Relaxed crystal structures

Zr5Ti7O24 (Pc), relaxed in r2SCANh:
{"group": "Pc", "cell": {"a": 5.334, "b": 14.351, "c": 11.345, "beta": 118.11}, "sites": [["Zr", "2a", 0, 0.0794, 0], ["Zr", "2a", 0.0004, 0.2516, 0.4661], ["Zr", "2a", 0.2883, 0.2568, 0.2208], ["Zr", "2a", 0.4997, 0.2547, 0.9705], ["Zr", "2a", 0.7794, 0.2511, 0.7161], ["Ti", "2a", 0.2991, 0.418, 0.6836], ["Ti", "2a", 0.3543, 0.0833, 0.7492], ["Ti", "2a", 0.4159, 0.4205, 0.4347], ["Ti", "2a", 0.473, 0.0848, 0.4932], ["Ti", "2a", 0.803, 0.4222, 0.1842], ["Ti", "2a", 0.8421, 0.0846, 0.2423], ["Ti", "2a", 0.9177, 0.4191, 0.9336], ["O", "2a", 0.0151, 0.3303, 0.6262], ["O", "2a", 0.0574, 0.34, 0.328], ["O", "2a", 0.0735, 0.0067, 0.1703], ["O", "2a", 0.0841, 0.3318, 0.8741], ["O", "2a", 0.0789, 0.0227, 0.4045], ["O", "2a", 0.1897, 0.4886, 0.5175], ["O", "2a", 0.1936, 0.1675, 0.8156], ["O", "2a", 0.1986, 0.4901, 0.2685], ["O", "2a", 0.227, 0.1692, 0.3541], ["O", "2a", 0.2857, 0.1813, 0.0651], ["O", "2a", 0.3249, 0.1621, 0.6034], ["O", "2a", 0.4479, 0.3372, 0.5778], ["O", "2a", 0.5126, 0.3381, 0.1255], ["O", "2a", 0.5547, 0.3385, 0.8286], ["O", "2a", 0.5528, 0.0027, 0.6519], ["O", "2a", 0.578, 0.0081, 0.9095], ["O", "2a", 0.5929, 0.3347, 0.3777], ["O", "2a", 0.6931, 0.4903, 0.018], ["O", "2a", 0.6962, 0.4868, 0.7671], ["O", "2a", 0.695, 0.1737, 0.3106], ["O", "2a", 0.7134, 0.1639, 0.8484], ["O", "2a", 0.7675, 0.1699, 0.5606], ["O", "2a", 0.8293, 0.1658, 0.1046], ["O", "2a", 0.9463, 0.3391, 0.0776]]}

LuTiTaO6 (P21/c), relaxed in r2SCANh:
{"group": "P2_1/c", "cell": {"a": 5.132, "b": 14.504, "c": 5.522, "beta": 90.22}, "sites": [["Lu", "4e", 0.245, 0.0004, 0.2282], ["Ti", "4e", 0.1876, 0.6641, 0.1895], ["Ta", "4e", 0.3176, 0.1678, 0.6773], ["O", "4e", 0.0258, 0.0917, 0.5624], ["O", "4e", 0.081, 0.5857, 0.4117], ["O", "4e", 0.1441, 0.2394, 0.366], ["O", "4e", 0.3592, 0.7417, 0.8671], ["O", "4e", 0.4187, 0.0835, 0.9081], ["O", "4e", 0.4739, 0.5924, 0.0728]]}

TiGeO4 (Cmmm), relaxed in r2SCANh:
{"group": "Cmmm", "cell": {"a": 6.356, "b": 6.395, "c": 2.887}, "sites": [["Ti", "2a", 0, 0, 0], ["Ge", "2c", 0.5, 0, 0.5], ["O", "4h", 0.2002, 0, 0.5], ["O", "4i", 0, 0.3099, 0]]}

Ti3SnO8 (P2), relaxed in r2SCANh:
{"group": "P2", "cell": {"a": 4.585, "b": 5.566, "c": 4.956, "beta": 90.49}, "sites": [["Ti", "1a", 0, 0, 0], ["Ti", "1b", 0, 0.6581, 0.5], ["Ti", "1c", 0.5, 0.5127, 0], ["Sn", "1d", 0.5, 0.1579, 0.5], ["O", "2e", 0.2185, 0.9301, 0.6771], ["O", "2e", 0.2324, 0.7057, 0.1749], ["O", "2e", 0.2653, 0.2092, 0.1551], ["O", "2e", 0.2694, 0.4456, 0.6737]]}

Ti3SnO8 (Cmmm), relaxed in r2SCANh:
{"group": "Cmmm", "cell": {"a": 6.535, "b": 6.538, "c": 6.023}, "sites": [["Sn", "2a", 0, 0, 0], ["Ti", "2d", 0, 0, 0.5], ["Ti", "4l", 0, 0.5, 0.2549], ["O", "8o", 0.1996, 0, 0.2615], ["O", "4i", 0, 0.3121, 0], ["O", "4j", 0, 0.3055, 0.5]]}

Ti2SnO6 (P-31m), relaxed in r2SCANh:
{"group": "P-31m", "cell": {"a": 4.996, "c": 4.434}, "sites": [["Ti", "2c", "1/3", "2/3", 0], ["Sn", "1b", 0, 0, 0.5], ["O", "6k", 0.3433, 0, 0.2355]]}

Ti2SnO6 (P42/mnm), relaxed in r2SCANh:
{"group": "P4_2/mnm", "cell": {"a": 4.636, "c": 9.09}, "sites": [["Sn", "2a", 0, 0, 0], ["Ti", "4e", 0, 0, 0.3341], ["O", "4f", 0.3122, 0.3122, 0], ["O", "8j", 0.2999, 0.2999, 0.3268]]}

PbTi2O6 (C2/m), relaxed in r2SCANh:
{"group": "C2/m", "cell": {"a": 9.782, "b": 3.646, "c": 6.674, "beta": 115.75}, "sites": [["Pb", "2a", 0, 0, 0], ["Ti", "4i", 0.1775, 0, 0.6167], ["O", "4i", 0.0157, 0, 0.6945], ["O", "4i", 0.2908, 0, 0.4158], ["O", "4i", 0.3489, 0, 0.8947]]}

PbTi2O6 (Pbcn), relaxed in r2SCANh:
{"group": "Pbcn", "cell": {"a": 14.049, "b": 5.648, "c": 5.045}, "sites": [["Pb", "4c", 0, 0.1971, 0.25], ["Ti", "8d", 0.1719, 0.3308, 0.7724], ["O", "8d", 0.0967, 0.4088, 0.4631], ["O", "8d", 0.0833, 0.1155, 0.9077], ["O", "8d", 0.2575, 0.1257, 0.6055]]}

PbTi2O6 (Pbcn), relaxed in HSE06:
{"group": "Pbcn", "cell": {"a": 14.038, "b": 5.654, "c": 5.042}, "sites": [["Pb", "4c", 0, 0.1955, 0.25], ["Ti", "8d", 0.1719, 0.3319, 0.7715], ["O", "8d", 0.0972, 0.4074, 0.4608], ["O", "8d", 0.083, 0.1175, 0.9076], ["O", "8d", 0.2574, 0.1262, 0.6045]]}
